Relaxed surfaces of LaSr3Sc8O16 (Pm)

Miller indices refer to the conventional cell with roughly a = 9.7 Å, b = 3.2 Å, c = 11.3 Å, beta = 89.9°. A slab's termination, or an adsorbate's site, needn't be the most stable one. Unless it was free, the lattice is the bulk crystal's, which may come from another functional.

A (100) slab (2 La, 32 O, 16 Sc and 6 Sr atoms), relaxed in r2SCAN with the first 32 atoms held:
56
Lattice="3.1859 0 0 0 11.3391 0 0 0 34.9262" pbc="T T F"
O 1.593 9.519 12.205
La 0 7.464 12.564
Sr 1.593 1.751 12.656
O 0 3.844 13.022
O 0 0.232 13.902
O 1.593 6.496 14.297
Sc 1.593 10.163 14.276
Sc 1.593 4.403 14.366
O 0 8.857 14.775
O 1.593 2.453 15.25
Sc 0 6.891 15.735
Sc 0 1.199 15.804
O 0 4.83 15.767
O 1.593 11.094 16.161
O 1.593 7.491 17.06
Sr 0 9.589 17.41
Sr 1.593 3.903 17.517
O 0 1.8 17.864
O 0 5.431 18.756
Sc 1.593 6.849 19.103
O 1.593 10.493 19.149
Sc 1.593 1.238 19.204
O 0 8.097 19.717
O 1.593 3.196 20.088
O 0 0.832 20.61
Sc 0 10.107 20.555
Sc 0 4.449 20.653
O 1.593 5.891 21.028
O 1.593 9.509 21.902
La 0 7.454 22.261
Sr 1.593 1.741 22.353
O 0 3.835 22.719
Sr 1.593 3.811 7.829
O 0 2.07 8.348
O 0 5.438 8.991
Sc 1.593 1.235 9.484
Sc 1.593 6.825 9.539
O 1.593 10.552 9.488
O 0 7.976 10.118
O 1.593 3.251 10.474
Sc 0 10.135 10.652
O 0 0.863 10.934
Sc 0 4.393 10.954
O 1.593 5.9 11.331
O 0 0.218 23.608
O 1.593 6.53 23.929
Sc 1.593 10.102 23.981
Sc 1.593 4.386 24.23
O 0 8.883 24.372
O 1.593 2.318 24.88
Sc 0 1.172 25.37
O 0 4.886 25.395
Sc 0 6.874 25.449
O 1.593 11.068 25.933
O 1.593 7.722 26.542
Sr 0 9.48 27.101

A (001) slab (1 La, 16 O, 8 Sc and 3 Sr atoms), relaxed in r2SCAN with the first 12 atoms held:
28
Lattice="3.1859 0 0 0 9.6967 0 0 0 26.2311" pbc="T T F"
O 1.593 8.966 11.115
Sc 1.593 4.092 11.45
Sc 0 0.675 11.499
Sr 0 7.227 12.021
O 1.593 2.023 12.096
O 0 4.593 12.756
O 0 9.536 13.51
O 1.593 6.879 14.119
La 0 2.384 14.151
Sc 0 5.555 14.72
Sc 1.593 8.923 14.759
O 1.593 4.118 15.117
O 1.593 4.849 8.033
Sr 1.593 2.557 8.595
O 0 7.67 8.749
Sc 0 5.585 8.996
Sc 1.593 8.821 9.127
O 0 0.691 9.272
O 0 3.601 10.109
O 1.593 5.949 10.611
O 1.593 1.15 15.574
O 0 8.507 16.129
O 0 5.583 16.89
Sc 1.593 4.031 17.128
Sc 0 0.761 17.243
O 0 2.849 17.417
Sr 1.593 7.427 17.653
O 1.593 0.049 18.187

A (10-1) slab (4 La, 64 O, 32 Sc and 12 Sr atoms), relaxed in r2SCAN with the first 46 atoms held:
112
Lattice="6.3718 0 0 0 14.9268 0 0 0 30.3721" pbc="T T F"
Sc 1.593 0.631 12.529
Sc 4.779 0.631 12.529
O 1.593 8.46 12.756
O 4.779 8.46 12.756
La 0 4.128 13.147
La 3.186 4.128 13.147
O 0 11.307 13.497
O 3.186 11.307 13.497
Sc 0 7.253 13.574
Sc 3.186 7.253 13.574
O 1.593 2.267 13.836
O 4.779 2.267 13.836
O 0 0.046 13.871
O 3.186 0.046 13.871
O 1.593 5.924 14.209
O 4.779 5.924 14.209
Sc 1.593 10.009 14.151
Sc 4.779 10.009 14.151
Sr 1.593 13.131 14.599
Sr 4.779 13.131 14.599
O 0 8.787 14.956
O 3.186 8.787 14.956
Sc 0 1.633 15.186
Sc 3.186 1.633 15.186
O 0 3.751 15.733
O 3.186 3.751 15.733
O 1.593 10.923 16.095
O 4.779 10.923 16.095
Sc 1.593 5.069 16.202
Sc 4.779 5.069 16.202
O 0 13.487 16.534
O 3.186 13.487 16.534
O 1.593 1.229 16.583
O 4.779 1.229 16.583
O 0 6.382 16.832
O 3.186 6.382 16.832
Sr 1.593 8.346 16.872
Sr 4.779 8.346 16.872
Sc 0 11.508 17.338
Sc 3.186 11.508 17.338
Sc 1.593 14.34 17.719
Sc 4.779 14.34 17.719
Sr 0 2.597 18.212
Sr 3.186 2.597 18.212
O 1.593 4.552 18.24
O 4.779 4.552 18.24
Sc 0 7.969 8.223
O 0 10.002 8.397
O 3.186 10.237 8.402
Sc 1.616 11.283 8.902
Sc 4.756 11.283 8.902
O 1.591 2.042 8.966
O 4.781 2.042 8.966
O 0 4.882 9.282
O 3.186 4.862 9.337
O 0 12.748 9.302
O 1.403 7.58 9.421
O 4.969 7.58 9.421
O 3.186 12.779 9.35
Sr 1.593 14.726 9.553
Sr 4.779 14.726 9.553
Sc 0 2.9 9.826
Sc 3.186 2.898 9.839
Sc 1.587 5.638 10.314
Sc 4.785 5.638 10.314
Sr 3.186 8.716 10.576
O 1.594 10.889 10.851
O 4.778 10.889 10.851
Sr 0 8.924 11.028
O 0 0.945 11.191
O 3.186 0.952 11.195
O 1.587 3.708 11.313
O 4.785 3.708 11.313
Sc 0 12.225 11.543
Sc 3.186 12.175 11.553
O 3.186 6.264 11.708
O 0 6.209 11.766
O 1.593 13.456 11.933
O 4.778 13.456 11.933
O 0 9.713 18.503
O 3.186 9.726 18.518
O 1.571 12.353 18.59
O 4.801 12.353 18.59
Sc 0 5.899 18.91
Sc 3.186 5.886 18.908
O 0 14.913 18.931
O 3.186 14.909 18.932
O 1.611 7.192 19.271
O 4.761 7.192 19.271
Sc 1.534 9.283 19.914
Sc 4.838 9.283 19.914
O 1.602 2.138 20.057
O 4.77 2.138 20.057
La 3.186 12.792 20.437
La 0 12.657 20.614
Sc 0 0.868 20.929
Sc 3.186 0.901 20.965
O 0 5.072 20.984
O 3.186 5.082 20.973
O 0 8.531 21.091
O 3.186 8.606 21.188
O 1.744 10.953 21.29
O 4.627 10.953 21.29
O 1.586 14.486 21.331
O 4.786 14.486 21.331
Sc 1.591 3.529 21.465
Sc 4.781 3.529 21.465
Sr 1.579 6.853 21.896
Sr 4.793 6.853 21.896
O 0 2.536 22.179
O 3.186 2.543 22.195
Sc 3.186 10.143 22.374

A (101) slab (4 La, 64 O, 32 Sc and 12 Sr atoms), relaxed in r2SCAN with the first 46 atoms held:
112
Lattice="6.3718 0 0 0 14.9128 0 0 0 30.3859" pbc="T T F"
Sc 1.593 9.122 12.56
Sc 4.779 9.122 12.56
O 1.593 1.312 12.787
O 4.779 1.312 12.787
Sr 0 5.685 13.14
Sr 3.186 5.685 13.14
O 0 13.38 13.542
O 3.186 13.38 13.542
Sc 0 2.547 13.623
Sc 3.186 2.547 13.623
O 1.593 7.504 13.874
O 4.779 7.504 13.874
O 0 9.728 13.893
O 3.186 9.728 13.893
O 1.593 3.864 14.238
O 4.779 3.864 14.238
Sc 1.593 14.679 14.2
Sc 4.779 14.679 14.2
Sr 1.593 11.552 14.626
Sr 4.779 11.552 14.626
O 0 1.002 14.987
O 3.186 1.002 14.987
Sc 0 8.124 15.193
Sc 3.186 8.124 15.193
O 0 6.052 15.863
O 3.186 6.052 15.863
O 1.593 13.772 16.14
O 4.779 13.772 16.14
Sc 1.593 4.705 16.209
Sc 4.779 4.705 16.209
O 1.593 8.546 16.605
O 4.779 8.546 16.605
O 0 11.208 16.56
O 3.186 11.208 16.56
Sr 1.593 1.435 16.919
Sr 4.779 1.435 16.919
O 0 3.402 16.867
O 3.186 3.402 16.867
Sc 0 13.18 17.376
Sc 3.186 13.18 17.376
Sc 1.593 10.381 17.759
Sc 4.779 10.381 17.759
La 0 7.218 18.214
La 3.186 7.218 18.214
O 1.593 5.229 18.294
O 4.779 5.229 18.294
Sc 0 1.825 8.19
O 3.186 14.527 8.546
O 0 14.692 8.46
Sc 1.612 13.402 8.942
Sc 4.759 13.402 8.942
O 1.59 7.739 8.989
O 4.782 7.739 8.989
O 0 4.853 9.267
O 3.186 4.903 9.331
O 1.454 2.184 9.407
O 4.918 2.184 9.407
O 3.186 11.946 9.37
O 0 11.97 9.355
Sr 1.593 9.955 9.582
Sr 4.778 9.955 9.582
Sc 0 6.855 9.85
Sc 3.186 6.866 9.871
Sc 1.59 4.191 10.331
Sc 4.782 4.191 10.331
La 3.186 1.111 10.603
O 1.581 13.845 10.893
O 4.791 13.845 10.893
La 0 0.956 11.006
O 0 8.849 11.218
O 3.186 8.836 11.221
O 1.58 6.046 11.271
O 4.791 6.046 11.271
Sc 0 12.468 11.589
Sc 3.186 12.519 11.602
O 3.186 3.347 11.654
O 0 3.389 11.721
O 1.6 11.255 11.968
O 4.772 11.255 11.968
O 3.186 0.073 18.546
O 0 0.047 18.568
O 1.577 12.33 18.588
O 4.795 12.33 18.588
O 0 9.621 18.883
O 3.186 9.669 18.909
Sc 0 3.876 18.959
Sc 3.186 3.888 18.958
O 1.612 2.583 19.308
O 4.76 2.583 19.308
Sc 1.54 0.489 19.962
Sc 4.832 0.489 19.962
O 1.607 7.588 20.074
O 4.765 7.588 20.074
Sr 3.186 11.916 20.437
Sr 0 12.145 20.752
O 0 4.701 21.039
O 3.186 4.691 21.025
Sc 3.186 8.923 21.026
Sc 0 8.956 20.981
O 0 1.257 21.126
O 3.186 1.199 21.249
O 1.588 10.168 21.345
O 4.784 10.168 21.345
O 1.763 13.785 21.322
O 4.608 13.785 21.322
Sc 1.591 6.252 21.531
Sc 4.781 6.252 21.531
Sr 1.576 2.932 21.933
Sr 4.796 2.932 21.933
O 3.186 7.249 22.239
O 0 7.259 22.215
Sc 3.186 14.537 22.395
